Relaxed point defects in MgZr2Cu2 (P4/mbm)

Each is one defect in a periodic cell, named by the atoms that it adds and removes. Nearby atoms may have rearranged, and its site needn't be the most stable one. Unless it was free, the lattice is the bulk crystal's, which may come from another functional.

One Mg vacancy (Cu24Mg11Zr24), relaxed in PBEsol:
59
Lattice="-7.3029 -7.3029 0 0 7.3029 9.8859 -14.6059 14.6059 19.7718" pbc="T T T"
Cu -2.737 0.942 3.023
Cu -4.592 -0.905 3.547
Zr -6.311 -2.386 4.934
Zr -4.873 1.42 4.945
Zr -1.421 2.429 4.942
Mg -7.303 -0.001 6.488
Mg -3.652 3.65 6.781
Cu -6.36 2.735 6.864
Cu -0.943 4.565 6.864
Zr -8.666 2.462 8.224
Zr -6.293 4.988 8.231
Zr -9.527 -0.909 8.347
Cu -6.337 2.8 9.618
Cu -4.542 6.375 9.631
Mg -3.652 3.65 9.779
Mg -7.303 7.301 9.886
Mg -10.954 3.65 9.993
Cu -8.229 4.54 10.141
Cu -10.105 0.964 10.154
Zr -8.211 2.223 11.425
Zr -5.936 4.868 11.539
Zr -9.617 6.292 11.541
Zr -4.989 8.311 11.541
Cu -13.674 2.822 12.894
Cu -8.235 4.478 12.894
Cu -11.869 6.358 12.908
Mg -10.954 3.65 12.991
Mg -7.303 7.301 13.199
Cu -10.014 8.205 13.433
Zr -13.185 4.871 14.828
Zr -9.733 5.88 14.83
Zr -12.222 8.294 14.838
Zr -8.295 9.686 14.82
Cu -9.997 8.209 16.247
Cu -13.702 10.012 16.225
Cu -8.206 11.894 16.225
Mg -10.954 10.953 16.347
Mg -14.606 7.301 16.459
Cu -11.783 6.369 16.764
Zr -12.172 8.669 18.119
Zr -15.616 9.615 18.117
Zr -13.243 12.141 18.109
Zr -9.737 13.237 18.119
Cu -17.367 8.228 19.517
Cu -15.572 11.803 19.504
Cu -13.68 10.062 20.027
Cu -11.804 13.639 20.04
Zr -13.698 12.38 21.311
Zr -19.445 8.664 21.434
Zr -15.973 9.735 21.425
Zr -17.069 13.241 21.434
Mg -18.257 10.953 23.196
Mg -14.606 14.604 23.17
Cu -21.001 9.996 23.297
Cu -15.513 11.91 23.297
Zr -16.99 13.612 24.724
Cu -19.214 13.697 26.133
Cu -17.429 15.537 26.65
Zr -19.685 15.512 28.119

One Zr vacancy (Cu24Mg12Zr23), relaxed in PBEsol:
59
Lattice="-7.3029 -7.3029 0 0 7.3029 9.8859 -14.6059 14.6059 19.7718" pbc="T T T"
Zr -2.287 -1.024 1.667
Cu -4.623 -0.978 2.979
Cu -2.695 0.947 3.547
Zr -4.945 1.01 4.943
Zr -1.035 2.569 4.864
Cu -6.368 2.736 6.386
Mg -3.639 3.631 6.486
Mg -7.289 -0.014 6.628
Cu -0.88 4.556 6.625
Zr -4.86 1.384 8.285
Zr -8.323 2.388 8.269
Zr -5.899 4.875 8.26
Zr -2.514 5.959 8.278
Cu -10.005 0.931 9.711
Cu -8.147 4.594 9.719
Mg -7.23 7.236 9.947
Cu -6.277 2.893 10.21
Cu -4.603 6.327 10.222
Zr -12.114 1.393 11.541
Zr -8.594 2.535 11.547
Cu -6.483 5.035 11.606
Zr -9.632 5.841 11.595
Cu -9.951 8.146 12.971
Mg -7.226 7.276 13.126
Mg -10.99 3.63 13.316
Cu -13.673 2.737 13.404
Cu -11.803 6.377 13.441
Zr -13.541 4.947 14.836
Zr -9.55 6.093 14.813
Zr -12.141 8.694 14.808
Zr -8.643 9.682 14.833
Cu -11.804 6.39 16.212
Mg -14.596 7.353 16.434
Mg -10.94 10.953 16.572
Cu -10.001 8.197 16.666
Cu -13.677 10.044 16.685
Cu -8.187 11.875 16.669
Zr -16.93 6.264 18.136
Zr -12.207 8.332 18.129
Zr -15.97 9.672 18.135
Zr -13.453 12.243 18.153
Cu -13.665 10.028 19.551
Cu -11.811 13.705 19.601
Mg -10.908 10.97 19.67
Mg -21.876 7.326 19.791
Mg -18.226 10.958 19.92
Cu -15.491 11.868 19.888
Cu -17.272 8.161 20.058
Zr -15.616 9.697 21.422
Zr -13.228 12.205 21.434
Zr -12.177 15.617 21.453
Cu -20.884 10.198 22.757
Cu -15.501 11.868 22.919
Mg -18.229 10.971 22.956
Mg -14.587 14.668 23.096
Zr -20.588 12.18 24.668
Zr -17.078 13.243 24.699
Cu -17.288 15.553 26.075
Cu -19.132 13.707 26.569

One Cu vacancy (Cu23Mg12Zr24), relaxed in PBEsol:
59
Lattice="-7.3029 -7.3029 0 0 7.3029 9.8859 -14.6059 14.6059 19.7718" pbc="T T T"
Zr -2.524 -1.237 1.622
Cu -2.754 0.897 3.424
Cu -4.555 -0.903 3.493
Zr -6.128 -2.477 4.937
Zr -4.991 1.326 4.941
Zr -1.18 2.472 4.935
Mg -7.329 -0.011 6.603
Mg -3.661 3.644 6.587
Cu -6.389 2.79 6.772
Cu -0.915 4.55 6.771
Zr -4.885 1.197 8.223
Zr -8.569 2.386 8.252
Zr -5.928 5.026 8.304
Zr -2.524 6.066 8.264
Cu -10.055 0.899 9.886
Cu -6.37 2.775 9.886
Mg -10.969 3.624 9.886
Cu -8.179 4.585 9.886
Mg -0.028 7.288 9.886
Zr -8.569 2.386 11.519
Zr -5.928 5.026 11.468
Zr -9.758 6.07 11.549
Zr -4.889 8.43 11.508
Cu -13.707 2.736 13.001
Cu -8.164 4.566 12.999
Mg -10.966 3.625 13.169
Mg -7.31 7.293 13.185
Cu -10.06 8.198 13.348
Cu -11.865 6.392 13.361
Zr -13.431 4.826 14.835
Zr -9.629 5.963 14.83
Zr -12.294 8.629 14.83
Zr -8.483 9.775 14.836
Cu -11.857 6.4 16.278
Cu -10.057 8.2 16.348
Mg -14.613 7.293 16.473
Mg -10.966 10.928 16.489
Cu -13.707 10.039 16.657
Cu -8.164 11.869 16.658
Zr -12.192 8.43 18.15
Zr -15.905 9.656 18.125
Zr -13.331 12.229 18.135
Zr -9.758 13.373 18.108
Mg -14.671 7.314 19.772
Cu -17.38 8.18 19.772
Cu -13.714 10.029 19.772
Mg -18.247 10.89 19.772
Cu -15.531 11.847 19.772
Cu -11.858 13.702 19.772
Zr -15.905 9.656 21.419
Zr -13.331 12.229 21.409
Zr -12.187 15.803 21.435
Cu -20.995 10.093 22.885
Cu -15.521 11.853 22.886
Mg -18.267 10.947 23.07
Mg -14.632 14.595 23.055
Zr -16.932 13.266 24.713
Cu -19.168 13.695 26.183
Cu -17.362 15.501 26.195
